Relaxed structures from a DFT study of the reaction Si2H5* → SiH(SiH3)* + H* (decomposition of an adsorbed fragment; the group's H moves to a surface Ge atom that is two bonds from its site, and its Si atom bonds to a surface Ge atom that is two bonds from its site) at the two atoms of one dimer (Ge-Si2H5 and Ge-H) on otherwise clean Si(001)-2×1, with its top layer of Ge

They can include metastable forms and reference structures, such as a clean host or a free molecule. Learned potentials proposed many of the starting structures, and made any amorphous part.

A slab (Ge16H38Si98), relaxed in r2SCAN+rVV10 with the first 64 atoms held:
152
Lattice="15.3748 0 0 0 15.3748 0 0 0 27.5" pbc="T T F"
H 1.922 0.789 6
H 5.766 0.789 6
H 9.609 0.789 6
H 13.453 0.789 6
H 1.922 3.055 6
H 5.766 3.055 6
H 9.609 3.055 6
H 13.453 3.055 6
H 1.922 4.633 6
H 5.766 4.633 6
H 9.609 4.633 6
H 13.453 4.633 6
H 1.922 6.899 6
H 5.766 6.899 6
H 9.609 6.899 6
H 13.453 6.899 6
H 1.922 8.476 6
H 5.766 8.476 6
H 9.609 8.476 6
H 13.453 8.476 6
H 1.922 10.742 6
H 5.766 10.742 6
H 9.609 10.742 6
H 13.453 10.742 6
H 1.922 12.32 6
H 5.766 12.32 6
H 9.609 12.32 6
H 13.453 12.32 6
H 1.922 14.586 6
H 5.766 14.586 6
H 9.609 14.586 6
H 13.453 14.586 6
Si 1.922 1.922 6.968
Si 5.766 1.922 6.968
Si 9.609 1.922 6.968
Si 13.453 1.922 6.968
Si 1.922 5.766 6.968
Si 5.766 5.766 6.968
Si 9.609 5.766 6.968
Si 13.453 5.766 6.968
Si 1.922 9.609 6.968
Si 5.766 9.609 6.968
Si 9.609 9.609 6.968
Si 13.453 9.609 6.968
Si 1.922 13.453 6.968
Si 5.766 13.453 6.968
Si 9.609 13.453 6.968
Si 13.453 13.453 6.968
Si 0 1.922 8.327
Si 3.844 1.922 8.327
Si 7.687 1.922 8.327
Si 11.531 1.922 8.327
Si 0 5.766 8.327
Si 3.844 5.766 8.327
Si 7.687 5.766 8.327
Si 11.531 5.766 8.327
Si 0 9.609 8.327
Si 3.844 9.609 8.327
Si 7.687 9.609 8.327
Si 11.531 9.609 8.327
Si 0 13.453 8.327
Si 3.844 13.453 8.327
Si 7.687 13.453 8.327
Si 11.531 13.453 8.327
Si 3.859 -0.001 9.688
Si 7.639 -0.001 9.689
Si 11.539 -0.001 9.689
Si 15.321 0 9.685
Si 3.89 3.843 9.684
Si 7.672 3.842 9.681
Si 11.577 3.843 9.688
Si 15.354 3.845 9.687
Si 3.856 7.686 9.683
Si 7.648 7.687 9.682
Si 11.559 7.683 9.676
Si 15.324 7.687 9.687
Si 3.89 11.534 9.68
Si 7.675 11.535 9.678
Si 11.586 11.535 9.68
Si 15.358 11.531 9.686
Si 9.606 7.682 10.948
Si 9.633 11.543 10.949
Si 1.898 0.001 10.965
Si 1.94 3.844 10.963
Si 9.623 3.843 10.968
Si 1.9 7.688 10.966
Si 1.943 11.532 10.963
Si 9.583 15.369 10.981
Si 5.745 -0.001 11.126
Si 5.788 3.837 11.114
Si 13.47 3.848 11.128
Si 5.748 7.684 11.108
Si 13.432 7.686 11.127
Si 5.787 11.542 11.106
Si 13.476 11.527 11.124
Si 13.426 15.373 11.123
Si 9.674 9.615 12.243
Si 1.919 1.923 12.3
Si 9.611 1.924 12.311
Si 1.917 5.765 12.302
Si 9.641 5.766 12.287
Si 1.925 9.612 12.302
Si 9.604 13.443 12.318
Si 1.92 13.453 12.301
Si 5.767 1.923 12.523
Si 13.449 1.921 12.518
Si 5.75 5.763 12.504
Si 13.432 5.766 12.533
Si 5.752 9.614 12.484
Si 13.44 9.609 12.526
Si 5.77 13.45 12.524
Si 13.446 13.45 12.519
Si 7.765 5.799 13.748
Si 7.803 9.582 13.65
Si 0.072 1.792 13.794
Si 7.761 1.786 13.808
Si 11.458 2.042 13.806
Si 3.767 2.052 13.794
Si 3.765 5.633 13.795
Si 11.423 5.683 13.808
Si 0.066 5.893 13.793
Si 0.072 9.478 13.79
Si 3.777 9.739 13.793
Si 11.433 9.708 13.791
Si 3.771 13.323 13.793
Si 11.456 13.309 13.808
Si 0.071 13.576 13.794
Si 7.764 13.578 13.811
Ge 2.907 -0.001 14.602
Ge 0.929 3.844 14.608
Ge 8.685 3.799 14.639
Ge 2.914 7.688 14.603
Ge 0.934 11.526 14.608
Ge 10.595 15.362 14.605
Ge 8.626 11.546 14.714
Ge 8.42 7.72 15.014
Ge 10.921 7.703 14.99
Ge 3.314 3.842 15.41
Ge 11.06 3.856 15.409
Ge 0.532 7.687 15.403
Ge 3.324 11.531 15.407
Ge 11.062 11.504 15.424
Ge 0.525 15.371 15.405
Ge 8.214 15.369 15.41
H 7.599 11.296 16.445
H 11.402 7.713 16.452
H 5.776 8.026 16.762
Si 7.237 8.164 17.025
Si 7.653 10.379 17.676
H 7.603 7.281 18.165
H 9.009 10.563 18.242
H 6.626 10.944 18.587

A slab (Ge16H38Si98), relaxed in r2SCAN+rVV10 with the first 64 atoms held:
152
Lattice="15.3748 0 0 0 15.3748 0 0 0 27.5" pbc="T T F"
H 1.922 0.789 6
H 5.766 0.789 6
H 9.609 0.789 6
H 13.453 0.789 6
H 1.922 3.055 6
H 5.766 3.055 6
H 9.609 3.055 6
H 13.453 3.055 6
H 1.922 4.633 6
H 5.766 4.633 6
H 9.609 4.633 6
H 13.453 4.633 6
H 1.922 6.899 6
H 5.766 6.899 6
H 9.609 6.899 6
H 13.453 6.899 6
H 1.922 8.476 6
H 5.766 8.476 6
H 9.609 8.476 6
H 13.453 8.476 6
H 1.922 10.742 6
H 5.766 10.742 6
H 9.609 10.742 6
H 13.453 10.742 6
H 1.922 12.32 6
H 5.766 12.32 6
H 9.609 12.32 6
H 13.453 12.32 6
H 1.922 14.586 6
H 5.766 14.586 6
H 9.609 14.586 6
H 13.453 14.586 6
Si 1.922 1.922 6.968
Si 5.766 1.922 6.968
Si 9.609 1.922 6.968
Si 13.453 1.922 6.968
Si 1.922 5.766 6.968
Si 5.766 5.766 6.968
Si 9.609 5.766 6.968
Si 13.453 5.766 6.968
Si 1.922 9.609 6.968
Si 5.766 9.609 6.968
Si 9.609 9.609 6.968
Si 13.453 9.609 6.968
Si 1.922 13.453 6.968
Si 5.766 13.453 6.968
Si 9.609 13.453 6.968
Si 13.453 13.453 6.968
Si 0 1.922 8.327
Si 3.844 1.922 8.327
Si 7.687 1.922 8.327
Si 11.531 1.922 8.327
Si 0 5.766 8.327
Si 3.844 5.766 8.327
Si 7.687 5.766 8.327
Si 11.531 5.766 8.327
Si 0 9.609 8.327
Si 3.844 9.609 8.327
Si 7.687 9.609 8.327
Si 11.531 9.609 8.327
Si 0 13.453 8.327
Si 3.844 13.453 8.327
Si 7.687 13.453 8.327
Si 11.531 13.453 8.327
Si 3.859 -0.001 9.688
Si 7.639 -0.001 9.69
Si 11.539 -0.001 9.689
Si 15.321 0 9.685
Si 3.89 3.843 9.684
Si 7.673 3.842 9.682
Si 11.576 3.843 9.688
Si 15.354 3.844 9.687
Si 3.856 7.686 9.683
Si 7.647 7.687 9.682
Si 11.559 7.683 9.675
Si 15.324 7.687 9.686
Si 3.89 11.534 9.681
Si 7.674 11.534 9.678
Si 11.586 11.535 9.679
Si 15.359 11.531 9.685
Si 9.606 7.681 10.948
Si 9.633 11.542 10.948
Si 1.897 0 10.965
Si 1.94 3.843 10.963
Si 9.623 3.843 10.968
Si 1.899 7.688 10.966
Si 1.943 11.531 10.964
Si 9.583 15.37 10.982
Si 5.745 -0.001 11.128
Si 5.789 3.837 11.115
Si 13.47 3.848 11.128
Si 5.748 7.685 11.109
Si 13.432 7.686 11.126
Si 5.787 11.542 11.107
Si 13.476 11.528 11.122
Si 13.425 15.373 11.122
Si 9.675 9.615 12.242
Si 1.92 1.922 12.301
Si 9.612 1.925 12.312
Si 1.917 5.764 12.301
Si 9.641 5.767 12.288
Si 1.924 9.61 12.303
Si 9.605 13.443 12.317
Si 1.919 13.452 12.302
Si 5.768 1.923 12.525
Si 13.45 1.921 12.518
Si 5.751 5.763 12.505
Si 13.432 5.766 12.531
Si 5.752 9.615 12.487
Si 13.44 9.609 12.523
Si 5.77 13.45 12.526
Si 13.447 13.45 12.516
Si 7.805 9.582 13.65
Si 0.071 1.792 13.794
Si 7.763 1.785 13.811
Si 11.46 2.043 13.806
Si 3.767 2.053 13.795
Si 3.764 5.637 13.795
Si 11.424 5.683 13.807
Si 7.766 5.799 13.75
Si 0.065 5.894 13.791
Si 0.07 9.48 13.791
Si 3.776 9.742 13.796
Si 11.435 9.708 13.788
Si 3.769 13.325 13.793
Si 11.457 13.31 13.805
Si 0.069 13.578 13.794
Si 7.767 13.577 13.811
Ge 2.904 0.001 14.603
Ge 0.929 3.845 14.604
Ge 8.687 3.799 14.641
Ge 2.911 7.691 14.604
Ge 0.931 11.528 14.609
Ge 10.597 15.363 14.606
Ge 8.633 11.545 14.71
Ge 8.425 7.721 15.015
Ge 10.926 7.704 14.989
Ge 3.313 3.845 15.41
Ge 11.062 3.857 15.41
Ge 0.527 7.687 15.403
Ge 3.321 11.534 15.409
Ge 11.07 11.503 15.421
Ge 0.522 15.373 15.406
Ge 8.217 15.366 15.413
H 11.408 7.714 16.45
H 7.604 11.304 16.434
H 5.782 8.023 16.762
Si 7.243 8.171 17.026
Si 7.636 10.392 17.669
H 7.612 7.296 18.171
H 8.978 10.588 18.265
H 6.585 10.959 18.551

A slab (Ge16H38Si98), relaxed in r2SCAN+rVV10 with the first 64 atoms held:
152
Lattice="15.3748 0 0 0 15.3748 0 0 0 27.5" pbc="T T F"
H 1.922 0.789 6
H 5.766 0.789 6
H 9.609 0.789 6
H 13.453 0.789 6
H 1.922 3.055 6
H 5.766 3.055 6
H 9.609 3.055 6
H 13.453 3.055 6
H 1.922 4.633 6
H 5.766 4.633 6
H 9.609 4.633 6
H 13.453 4.633 6
H 1.922 6.899 6
H 5.766 6.899 6
H 9.609 6.899 6
H 13.453 6.899 6
H 1.922 8.476 6
H 5.766 8.476 6
H 9.609 8.476 6
H 13.453 8.476 6
H 1.922 10.742 6
H 5.766 10.742 6
H 9.609 10.742 6
H 13.453 10.742 6
H 1.922 12.32 6
H 5.766 12.32 6
H 9.609 12.32 6
H 13.453 12.32 6
H 1.922 14.586 6
H 5.766 14.586 6
H 9.609 14.586 6
H 13.453 14.586 6
Si 1.922 1.922 6.968
Si 5.766 1.922 6.968
Si 9.609 1.922 6.968
Si 13.453 1.922 6.968
Si 1.922 5.766 6.968
Si 5.766 5.766 6.968
Si 9.609 5.766 6.968
Si 13.453 5.766 6.968
Si 1.922 9.609 6.968
Si 5.766 9.609 6.968
Si 9.609 9.609 6.968
Si 13.453 9.609 6.968
Si 1.922 13.453 6.968
Si 5.766 13.453 6.968
Si 9.609 13.453 6.968
Si 13.453 13.453 6.968
Si 0 1.922 8.327
Si 3.844 1.922 8.327
Si 7.687 1.922 8.327
Si 11.531 1.922 8.327
Si 0 5.766 8.327
Si 3.844 5.766 8.327
Si 7.687 5.766 8.327
Si 11.531 5.766 8.327
Si 0 9.609 8.327
Si 3.844 9.609 8.327
Si 7.687 9.609 8.327
Si 11.531 9.609 8.327
Si 0 13.453 8.327
Si 3.844 13.453 8.327
Si 7.687 13.453 8.327
Si 11.531 13.453 8.327
Si 7.645 0 9.7
Si 3.886 3.846 9.688
Si 7.651 3.846 9.679
Si 15.348 3.845 9.685
Si 11.546 3.85 9.699
Si 3.861 7.682 9.676
Si 7.653 7.68 9.685
Si 11.576 7.672 9.663
Si 15.34 7.688 9.678
Si 3.891 11.539 9.676
Si 7.679 11.54 9.682
Si 11.597 11.545 9.673
Si 15.363 11.532 9.69
Si 3.868 15.37 9.693
Si 11.525 15.368 9.699
Si 15.327 15.37 9.68
Si 9.635 7.669 10.934
Si 9.652 11.581 10.939
Si 1.931 3.844 10.964
Si 9.581 3.865 10.988
Si 1.91 7.693 10.964
Si 1.95 11.532 10.966
Si 9.581 15.341 11.023
Si 1.9 15.371 10.962
Si 5.779 3.844 11.132
Si 13.451 3.849 11.117
Si 5.744 7.682 11.1
Si 13.449 7.703 11.104
Si 13.478 11.529 11.125
Si 5.78 11.553 11.1
Si 13.426 15.348 11.108
Si 5.752 15.356 11.143
Si 9.734 9.624 12.151
Si 1.913 1.919 12.295
Si 9.527 1.937 12.302
Si 1.909 5.768 12.295
Si 9.533 5.784 12.342
Si 1.946 9.611 12.308
Si 1.913 13.453 12.305
Si 5.768 9.618 12.448
Si 9.551 13.424 12.405
Si 5.751 1.913 12.521
Si 13.483 1.905 12.479
Si 5.743 5.781 12.525
Si 13.466 5.781 12.499
Si 13.455 9.607 12.52
Si 13.428 13.443 12.536
Si 5.787 13.434 12.564
Si 7.87 9.633 13.47
Si 11.475 1.835 13.724
Si 11.438 9.719 13.749
Si 0.073 1.782 13.797
Si 7.73 1.794 13.813
Si 3.753 2.044 13.789
Si 3.748 5.64 13.788
Si 0.071 5.909 13.799
Si 11.455 5.857 13.756
Si 0.084 9.483 13.782
Si 3.81 9.744 13.796
Si 3.766 13.318 13.794
Si 0.061 13.576 13.795
Si 7.705 5.866 13.868
Si 11.446 13.241 13.851
Si 7.744 13.426 13.936
Ge 0.917 3.846 14.597
Ge 10.649 3.83 14.629
Ge 2.922 7.703 14.602
Ge 0.937 11.529 14.606
Ge 10.476 15.242 14.648
Ge 2.9 15.364 14.606
Ge 8.184 3.818 15.011
Ge 10.807 7.792 15.008
Ge 8.312 7.896 15.05
Ge 8.416 11.352 15.037
Ge 3.299 3.842 15.399
Ge 0.537 7.704 15.409
Ge 10.967 11.436 15.408
Ge 3.323 11.53 15.409
Ge 0.515 15.365 15.412
Ge 8.115 15.355 15.417
H 11.393 7.737 16.427
H 7.932 3.802 16.524
H 6.03 9.608 16.507
Si 7.525 9.656 16.576
H 9.744 9.455 18.79
Si 8.263 9.555 18.793
H 7.702 8.361 19.479
H 7.864 10.777 19.537

A slab (Ge16H40Si98), relaxed in r2SCAN+rVV10 with the first 64 atoms held:
154
Lattice="15.3748 0 0 0 15.3748 0 0 0 27.5" pbc="T T F"
H 1.922 0.789 6
H 5.766 0.789 6
H 9.609 0.789 6
H 13.453 0.789 6
H 1.922 3.055 6
H 5.766 3.055 6
H 9.609 3.055 6
H 13.453 3.055 6
H 1.922 4.633 6
H 5.766 4.633 6
H 9.609 4.633 6
H 13.453 4.633 6
H 1.922 6.899 6
H 5.766 6.899 6
H 9.609 6.899 6
H 13.453 6.899 6
H 1.922 8.476 6
H 5.766 8.476 6
H 9.609 8.476 6
H 13.453 8.476 6
H 1.922 10.742 6
H 5.766 10.742 6
H 9.609 10.742 6
H 13.453 10.742 6
H 1.922 12.32 6
H 5.766 12.32 6
H 9.609 12.32 6
H 13.453 12.32 6
H 1.922 14.586 6
H 5.766 14.586 6
H 9.609 14.586 6
H 13.453 14.586 6
Si 1.922 1.922 6.968
Si 5.766 1.922 6.968
Si 9.609 1.922 6.968
Si 13.453 1.922 6.968
Si 1.922 5.766 6.968
Si 5.766 5.766 6.968
Si 9.609 5.766 6.968
Si 13.453 5.766 6.968
Si 1.922 9.609 6.968
Si 5.766 9.609 6.968
Si 9.609 9.609 6.968
Si 13.453 9.609 6.968
Si 1.922 13.453 6.968
Si 5.766 13.453 6.968
Si 9.609 13.453 6.968
Si 13.453 13.453 6.968
Si 0 1.922 8.327
Si 3.844 1.922 8.327
Si 7.687 1.922 8.327
Si 11.531 1.922 8.327
Si 0 5.766 8.327
Si 3.844 5.766 8.327
Si 7.687 5.766 8.327
Si 11.531 5.766 8.327
Si 0 9.609 8.327
Si 3.844 9.609 8.327
Si 7.687 9.609 8.327
Si 11.531 9.609 8.327
Si 0 13.453 8.327
Si 3.844 13.453 8.327
Si 7.687 13.453 8.327
Si 11.531 13.453 8.327
Si 15.324 -0.001 9.684
Si 3.892 3.846 9.691
Si 7.664 3.845 9.687
Si 15.346 3.845 9.692
Si 11.551 3.85 9.701
Si 3.861 7.681 9.679
Si 7.65 7.683 9.679
Si 11.571 7.674 9.663
Si 15.336 7.685 9.681
Si 3.889 11.539 9.675
Si 7.671 11.536 9.673
Si 11.595 11.544 9.667
Si 15.364 11.533 9.687
Si 3.868 15.372 9.696
Si 7.64 15.372 9.695
Si 11.527 15.368 9.695
Si 9.623 7.649 10.924
Si 9.645 11.567 10.921
Si 1.899 0.002 10.964
Si 1.935 3.845 10.965
Si 9.596 3.865 11
Si 1.908 7.689 10.966
Si 1.948 11.533 10.966
Si 9.576 15.357 11.004
Si 5.789 3.844 11.136
Si 13.451 3.85 11.132
Si 5.747 7.671 11.104
Si 13.443 7.681 11.109
Si 13.475 11.534 11.118
Si 5.779 11.552 11.1
Si 5.754 15.368 11.147
Si 13.422 15.372 11.114
Si 9.716 9.609 12.133
Si 1.914 1.923 12.302
Si 9.557 1.922 12.302
Si 1.911 5.767 12.302
Si 9.565 5.796 12.343
Si 1.949 9.611 12.304
Si 9.538 13.424 12.348
Si 1.913 13.456 12.302
Si 5.761 9.612 12.443
Si 5.774 1.921 12.539
Si 13.449 1.915 12.514
Si 5.766 5.774 12.539
Si 13.434 5.774 12.532
Si 13.486 9.605 12.498
Si 13.447 13.454 12.52
Si 5.779 13.439 12.555
Si 7.862 9.615 13.471
Si 11.457 9.605 13.699
Si 0.067 1.792 13.798
Si 7.773 1.842 13.822
Si 11.429 1.957 13.762
Si 3.764 2.051 13.794
Si 3.76 5.634 13.791
Si 11.409 5.779 13.789
Si 0.065 5.902 13.798
Si 0.095 9.479 13.787
Si 3.806 9.74 13.794
Si 3.762 13.323 13.793
Si 11.429 13.4 13.783
Si 0.068 13.582 13.801
Si 7.743 5.826 13.869
Si 7.749 13.468 13.91
Ge 2.905 0 14.607
Ge 0.924 3.847 14.604
Ge 2.925 7.694 14.601
Ge 0.942 11.531 14.603
Ge 10.46 15.367 14.673
Ge 10.829 7.736 15.02
Ge 8.334 7.877 15.04
Ge 8.301 11.367 15.029
Ge 10.796 11.463 15.024
Ge 8.307 3.827 15.055
Ge 10.8 3.856 15.059
Ge 0.522 0.001 15.411
Ge 8.1 -0.001 15.42
Ge 3.306 3.843 15.407
Ge 0.541 7.694 15.408
Ge 3.326 11.531 15.406
H 11.41 7.789 16.441
H 11.398 11.447 16.437
H 7.8 3.806 16.505
H 11.395 3.82 16.473
H 6.069 9.606 16.547
Si 7.564 9.618 16.588
H 9.822 9.547 18.776
Si 8.339 9.601 18.795
H 7.823 8.408 19.515
H 7.91 10.83 19.511

A slab (Ge16H38Si98), relaxed in r2SCAN+rVV10 with the first 64 atoms held:
152
Lattice="15.3748 0 0 0 15.3748 0 0 0 27.5" pbc="T T F"
H 1.922 0.789 6
H 5.766 0.789 6
H 9.609 0.789 6
H 13.453 0.789 6
H 1.922 3.055 6
H 5.766 3.055 6
H 9.609 3.055 6
H 13.453 3.055 6
H 1.922 4.633 6
H 5.766 4.633 6
H 9.609 4.633 6
H 13.453 4.633 6
H 1.922 6.899 6
H 5.766 6.899 6
H 9.609 6.899 6
H 13.453 6.899 6
H 1.922 8.476 6
H 5.766 8.476 6
H 9.609 8.476 6
H 13.453 8.476 6
H 1.922 10.742 6
H 5.766 10.742 6
H 9.609 10.742 6
H 13.453 10.742 6
H 1.922 12.32 6
H 5.766 12.32 6
H 9.609 12.32 6
H 13.453 12.32 6
H 1.922 14.586 6
H 5.766 14.586 6
H 9.609 14.586 6
H 13.453 14.586 6
Si 1.922 1.922 6.968
Si 5.766 1.922 6.968
Si 9.609 1.922 6.968
Si 13.453 1.922 6.968
Si 1.922 5.766 6.968
Si 5.766 5.766 6.968
Si 9.609 5.766 6.968
Si 13.453 5.766 6.968
Si 1.922 9.609 6.968
Si 5.766 9.609 6.968
Si 9.609 9.609 6.968
Si 13.453 9.609 6.968
Si 1.922 13.453 6.968
Si 5.766 13.453 6.968
Si 9.609 13.453 6.968
Si 13.453 13.453 6.968
Si 0 1.922 8.327
Si 3.844 1.922 8.327
Si 7.687 1.922 8.327
Si 11.531 1.922 8.327
Si 0 5.766 8.327
Si 3.844 5.766 8.327
Si 7.687 5.766 8.327
Si 11.531 5.766 8.327
Si 0 9.609 8.327
Si 3.844 9.609 8.327
Si 7.687 9.609 8.327
Si 11.531 9.609 8.327
Si 0 13.453 8.327
Si 3.844 13.453 8.327
Si 7.687 13.453 8.327
Si 11.531 13.453 8.327
Si 15.325 -0.001 9.682
Si 3.893 3.846 9.691
Si 7.666 3.844 9.689
Si 11.55 3.85 9.703
Si 15.347 3.845 9.691
Si 3.858 7.681 9.676
Si 7.649 7.683 9.678
Si 11.569 7.674 9.664
Si 15.338 7.686 9.68
Si 3.889 11.539 9.675
Si 7.673 11.537 9.675
Si 11.594 11.545 9.668
Si 15.365 11.533 9.685
Si 3.867 15.372 9.693
Si 7.642 15.372 9.695
Si 11.524 15.368 9.698
Si 9.622 7.646 10.928
Si 9.646 11.572 10.928
Si 1.899 0.001 10.963
Si 1.936 3.844 10.965
Si 9.598 3.86 11.008
Si 1.908 7.689 10.965
Si 1.948 11.533 10.965
Si 9.574 15.356 11.012
Si 13.423 -0.002 11.111
Si 5.789 3.844 11.137
Si 13.453 3.85 11.129
Si 5.743 7.671 11.098
Si 13.445 7.682 11.106
Si 13.477 11.535 11.114
Si 5.779 11.553 11.1
Si 5.752 15.368 11.143
Si 9.711 9.612 12.134
Si 1.915 1.922 12.302
Si 9.552 1.922 12.319
Si 1.911 5.767 12.301
Si 1.949 9.61 12.303
Si 1.915 13.455 12.301
Si 9.561 5.787 12.35
Si 5.755 9.61 12.437
Si 9.533 13.422 12.366
Si 5.77 1.918 12.536
Si 13.455 1.916 12.511
Si 5.762 5.778 12.536
Si 13.44 5.775 12.527
Si 13.492 9.607 12.493
Si 13.457 13.455 12.514
Si 5.776 13.443 12.553
Si 7.853 9.609 13.467
Si 11.467 9.605 13.695
Si 0.069 1.792 13.797
Si 7.759 1.83 13.826
Si 11.445 1.961 13.767
Si 3.763 2.052 13.794
Si 3.759 5.636 13.79
Si 11.421 5.783 13.786
Si 0.066 5.903 13.798
Si 0.096 9.479 13.787
Si 3.805 9.74 13.794
Si 3.762 13.326 13.792
Si 11.449 13.405 13.786
Si 0.071 13.583 13.8
Si 7.734 5.832 13.87
Si 7.737 13.485 13.915
Ge 2.903 0.001 14.608
Ge 0.924 3.847 14.604
Ge 2.924 7.695 14.602
Ge 0.942 11.532 14.603
Ge 10.483 15.37 14.674
Ge 10.783 3.86 15.044
Ge 10.832 7.739 15.015
Ge 8.337 7.879 15.042
Ge 8.259 11.37 15.024
Ge 10.767 11.47 14.99
Ge 8.274 3.824 15.051
Ge 0.519 0.001 15.413
Ge 8.112 0.001 15.432
Ge 3.306 3.845 15.406
Ge 0.539 7.695 15.41
Ge 3.327 11.532 15.404
H 11.411 7.789 16.437
H 7.776 3.808 16.504
H 6.073 9.588 16.588
Si 7.569 9.615 16.596
H 9.888 9.636 18.711
Si 8.405 9.64 18.779
H 7.953 8.44 19.529
H 7.958 10.865 19.491
